Relaxed crystal structures

Mn2VO4 (C2/c), relaxed in r2SCAN+U:
{"group": "C2/c", "cell": {"a": 8.293, "b": 8.351, "c": 6.197, "beta": 133.23}, "sites": [["Mn", "4e", 0, 0.8677, 0.25], ["Mn", "4b", 0, 0.5, 0], ["V", "4d", 0.25, 0.25, 0.5], ["O", "8f", 0.01, 0.2657, 0.0371], ["O", "8f", 0.2303, 0.5122, 0.9952]]}

Co2V3O8 (R-3), relaxed in r2SCAN+U:
{"group": "R-3", "cell": {"a": 5.839, "c": 14.408}, "sites": [["Co", "6c", 0, 0, 0.3797], ["V", "9d", 0.5, 0, 0.5], ["O", "6c", 0, 0, 0.2428], ["O", "18f", 0.0209, 0.4971, 0.7651]]}

MnV2O5 (C2/c), relaxed in PBE+U:
{"group": "C2/c", "cell": {"a": 10.002, "b": 5.35, "c": 7.095, "beta": 111.07}, "sites": [["Mn", "4a", 0, 0, 0], ["V", "8f", 0.131, 0.4875, 0.2228], ["O", "4e", 0, 0.2238, 0.25], ["O", "8f", 0.0787, 0.6395, 0.437], ["O", "8f", 0.2073, 0.173, 0.6811]]}

MnV2O5 (Cc), relaxed in PBE+U:
{"group": "Cc", "cell": {"a": 10.343, "b": 5.129, "c": 7.098, "beta": 111.45}, "sites": [["V", "4a", 0.008, 0.9833, 0.008], ["V", "4a", 0.121, 0.4901, 0.2246], ["Mn", "4a", 0.8543, 0.5194, 0.2795], ["O", "4a", 0.0047, 0.1869, 0.2411], ["O", "4a", 0.0815, 0.6723, 0.4559], ["O", "4a", 0.9273, 0.6678, 0.0625], ["O", "4a", 0.1699, 0.1636, 0.6363], ["O", "4a", 0.2941, 0.3967, 0.344]]}

VO2 (Pmn21), relaxed in PBE+U:
{"group": "Pmn2_1", "cell": {"a": 3.01, "b": 4.497, "c": 4.495}, "sites": [["V", "2a", 0, 0.2478, 0], ["O", "2a", 0, 0.5471, 0.3233], ["O", "2a", 0, 0.9501, 0.7253]]}

MnV2O5 (P-1), relaxed in PBE+U:
{"group": "P-1", "cell": {"a": 5.696, "b": 5.829, "c": 7.114, "alpha": 108.68, "beta": 108.68, "gamma": 52.36}, "sites": [["V", "1a", 0, 0, 0], ["V", "1b", 0, 0, 0.5], ["V", "2i", 0.6348, 0.6202, 0.2265], ["Mn", "2i", 0.3537, 0.3518, 0.2624], ["O", "2i", 0.8183, 0.2076, 0.2585], ["O", "2i", 0.3813, 0.7589, 0.4333], ["O", "2i", 0.2477, 0.5839, 0.0365], ["O", "2i", 0.0893, 0.3127, 0.6552], ["O", "2i", 0.3379, -0.0031, 0.1355]]}

MnV2O5 (P-1), relaxed in r2SCAN+U:
{"group": "P-1", "cell": {"a": 5.038, "b": 5.619, "c": 7.026, "alpha": 108.75, "beta": 90.2, "gamma": 115.37}, "sites": [["Mn", "2i", 0.3571, 0.7108, 0.2681], ["V", "1a", 0, 0, 0], ["V", "1b", 0, 0, 0.5], ["V", "2i", 0.378, 0.7454, 0.7748], ["O", "2i", -0.0035, 0.6591, 0.8627], ["O", "2i", 0.2055, 0.0235, 0.2575], ["O", "2i", 0.2444, 0.8568, 0.565], ["O", "2i", 0.3156, 0.4, 0.6554], ["O", "2i", 0.4177, 0.1672, 0.96]]}
